Relaxed structures from a DFT study of Ta on Ag's site in Ag (Fm-3m)

They can include metastable forms and reference structures, such as a clean host or a free molecule. Learned potentials proposed many of the starting structures, and made any amorphous part.

A periodic cell (Ag107Ta), relaxed in PBEsol:
108
Lattice="0 -12.1608 0 -12.1608 0 0 0 0 -12.1608" pbc="T T T"
Ag -2.024 -10.135 -12.159
Ag -10.145 -12.154 -10.14
Ag -2.024 -12.154 -10.139
Ag -8.089 -10.133 -10.14
Ag -4.08 -10.134 -10.14
Ta -0.004 -10.134 -10.14
Ag -10.144 -8.114 -10.141
Ag -6.085 -8.101 -10.14
Ag -2.024 -8.114 -10.14
Ag -8.108 -6.077 -10.14
Ag -4.06 -6.078 -10.14
Ag -0.004 -6.059 -10.14
Ag -10.131 -4.054 -10.139
Ag -6.084 -4.054 -10.139
Ag -2.036 -4.054 -10.139
Ag -8.108 -2.03 -10.139
Ag -4.061 -2.03 -10.139
Ag -0.003 -2.048 -10.139
Ag -6.085 -0.006 -10.139
Ag -0.004 -12.154 -8.12
Ag -10.144 -10.134 -8.12
Ag -6.085 -10.134 -8.106
Ag -2.024 -10.134 -8.12
Ag -8.109 -8.102 -8.108
Ag -4.06 -8.103 -8.108
Ag -0.003 -8.114 -8.12
Ag -10.132 -6.079 -8.108
Ag -6.084 -6.076 -8.11
Ag -2.035 -6.079 -8.108
Ag -8.106 -4.054 -8.109
Ag -4.062 -4.054 -8.11
Ag -0.004 -4.054 -8.106
Ag -10.133 -2.03 -8.107
Ag -6.084 -2.032 -8.109
Ag -2.035 -2.028 -8.109
Ag -8.11 -0.006 -8.108
Ag -4.06 -0.004 -8.108
Ag -8.108 -10.134 -6.083
Ag -4.061 -10.134 -6.083
Ag -0.004 -10.134 -6.064
Ag -10.133 -8.103 -6.084
Ag -6.084 -8.104 -6.081
Ag -2.035 -8.103 -6.084
Ag -8.108 -6.078 -6.082
Ag -4.06 -6.077 -6.083
Ag -0.003 -6.078 -6.083
Ag -10.135 -4.054 -6.081
Ag -6.084 -4.054 -6.082
Ag -2.033 -4.054 -6.082
Ag -8.108 -2.03 -6.082
Ag -4.06 -2.03 -6.083
Ag -0.004 -2.03 -6.083
Ag -10.133 -0.005 -6.084
Ag -6.084 -0.003 -6.081
Ag -2.036 -0.005 -6.085
Ag -10.132 -10.134 -4.059
Ag -6.084 -10.134 -4.059
Ag -2.037 -10.134 -4.059
Ag -8.106 -8.104 -4.059
Ag -4.062 -8.104 -4.059
Ag -0.004 -8.101 -4.059
Ag -10.135 -6.076 -4.059
Ag -6.084 -6.077 -4.059
Ag -2.033 -6.076 -4.059
Ag -8.107 -4.054 -4.059
Ag -4.06 -4.054 -4.059
Ag -0.004 -4.054 -4.059
Ag -10.135 -2.032 -4.06
Ag -6.084 -2.03 -4.059
Ag -2.034 -2.032 -4.06
Ag -8.106 -0.003 -4.059
Ag -4.062 -0.003 -4.059
Ag -0.004 -0.007 -4.06
Ag -0.005 -10.135 -2.055
Ag -8.108 -10.135 -2.036
Ag -4.061 -10.135 -2.035
Ag -10.133 -8.103 -2.035
Ag -6.084 -8.104 -2.037
Ag -2.036 -8.103 -2.034
Ag -8.108 -6.077 -2.036
Ag -4.06 -6.077 -2.035
Ag -0.004 -6.078 -2.035
Ag -10.135 -4.053 -2.037
Ag -6.084 -4.054 -2.035
Ag -2.033 -4.054 -2.037
Ag -8.108 -2.03 -2.035
Ag -4.06 -2.03 -2.035
Ag -0.004 -2.03 -2.036
Ag -10.134 -0.005 -2.035
Ag -6.084 -0.004 -2.037
Ag -2.036 -0.006 -2.035
Ag -0.004 -12.153 0.001
Ag -10.145 -10.134 0.001
Ag -6.085 -10.134 -0.012
Ag -8.109 -8.102 -0.012
Ag -4.06 -8.103 -0.011
Ag -0.004 -8.115 0.001
Ag -10.134 -6.078 -0.011
Ag -6.084 -6.075 -0.009
Ag -2.035 -6.079 -0.01
Ag -8.107 -4.053 -0.008
Ag -4.062 -4.053 -0.008
Ag -0.004 -4.054 -0.012
Ag -10.134 -2.029 -0.011
Ag -6.085 -2.032 -0.008
Ag -2.035 -2.028 -0.009
Ag -8.11 -0.005 -0.01
Ag -4.06 -0.005 -0.01

A periodic cell (Ag107Ta, net moment 1.3 μB), relaxed in r2SCAN:
108
Lattice="0 -12.3149 0 -12.3149 0 0 0 0 -12.3149" pbc="T T T"
Ag 0 -12.306 -12.306
Ag -10.272 -10.262 -12.306
Ag -2.043 -10.262 -12.306
Ag 0 -8.219 -12.306
Ag -10.272 -12.306 -10.262
Ag -2.043 -12.306 -10.262
Ag -8.201 -10.262 -10.262
Ag -4.114 -10.262 -10.262
Ta 0 -10.262 -10.262
Ag -10.272 -8.219 -10.262
Ag -6.157 -8.209 -10.262
Ag -2.043 -8.219 -10.262
Ag -8.211 -6.158 -10.262
Ag -4.104 -6.158 -10.262
Ag 0 -6.149 -10.262
Ag -10.261 -4.105 -10.262
Ag -6.157 -4.105 -10.262
Ag -2.054 -4.105 -10.262
Ag -8.211 -2.052 -10.262
Ag -4.104 -2.052 -10.262
Ag 0 -2.061 -10.262
Ag -6.157 -0.001 -10.262
Ag 0 -12.306 -8.219
Ag -10.272 -10.262 -8.219
Ag -6.157 -10.262 -8.209
Ag -2.043 -10.262 -8.219
Ag -8.21 -8.21 -8.21
Ag -4.105 -8.21 -8.21
Ag 0 -8.219 -8.219
Ag -10.263 -6.157 -8.21
Ag -6.157 -6.157 -8.21
Ag -2.052 -6.157 -8.21
Ag -8.21 -4.105 -8.21
Ag -4.105 -4.105 -8.21
Ag 0 -4.105 -8.209
Ag -10.263 -2.053 -8.21
Ag -6.157 -2.053 -8.21
Ag -2.052 -2.053 -8.21
Ag -8.21 0 -8.21
Ag -4.105 0 -8.21
Ag -8.211 -10.262 -6.158
Ag -4.104 -10.262 -6.158
Ag -10.263 -8.21 -6.157
Ag -6.157 -8.21 -6.157
Ag -2.052 -8.21 -6.157
Ag -8.21 -6.157 -6.157
Ag -4.105 -6.157 -6.157
Ag 0 -6.158 -6.158
Ag -10.263 -4.105 -6.157
Ag -6.157 -4.105 -6.158
Ag -2.052 -4.105 -6.157
Ag -8.21 -2.053 -6.157
Ag -4.105 -2.053 -6.157
Ag 0 -2.052 -6.158
Ag -10.263 0 -6.157
Ag -6.157 0 -6.157
Ag -2.052 0 -6.157
Ag 0 -10.262 -6.149
Ag -10.261 -10.262 -4.105
Ag -6.157 -10.262 -4.105
Ag -2.054 -10.262 -4.105
Ag -8.21 -8.21 -4.105
Ag -4.105 -8.21 -4.105
Ag 0 -8.209 -4.105
Ag -10.263 -6.157 -4.105
Ag -6.157 -6.158 -4.105
Ag -2.052 -6.157 -4.105
Ag -8.211 -4.105 -4.105
Ag -4.104 -4.105 -4.105
Ag 0 -4.105 -4.105
Ag -10.263 -2.053 -4.105
Ag -6.157 -2.052 -4.105
Ag -2.052 -2.053 -4.105
Ag -8.21 0 -4.105
Ag -4.105 0 -4.105
Ag 0 -0.001 -4.105
Ag -8.211 -10.262 -2.052
Ag -4.104 -10.262 -2.052
Ag 0 -10.262 -2.061
Ag -10.263 -8.21 -2.053
Ag -6.157 -8.21 -2.053
Ag -2.052 -8.21 -2.053
Ag -8.21 -6.157 -2.053
Ag -4.105 -6.157 -2.053
Ag 0 -6.158 -2.052
Ag -10.263 -4.105 -2.053
Ag -6.157 -4.105 -2.052
Ag -2.052 -4.105 -2.053
Ag -8.21 -2.053 -2.053
Ag -4.105 -2.053 -2.053
Ag 0 -2.052 -2.052
Ag -10.263 0 -2.053
Ag -6.157 0 -2.053
Ag -2.052 0 -2.053
Ag -6.157 -10.262 -0.001
Ag -8.21 -8.21 0
Ag -4.105 -8.21 0
Ag -10.263 -6.157 0
Ag -6.157 -6.157 0
Ag -2.052 -6.157 0
Ag -8.21 -4.105 0
Ag -4.105 -4.105 0
Ag 0 -4.105 -0.001
Ag -10.263 -2.053 0
Ag -6.157 -2.053 0
Ag -2.052 -2.053 0
Ag -8.21 0 0
Ag -4.105 0 0
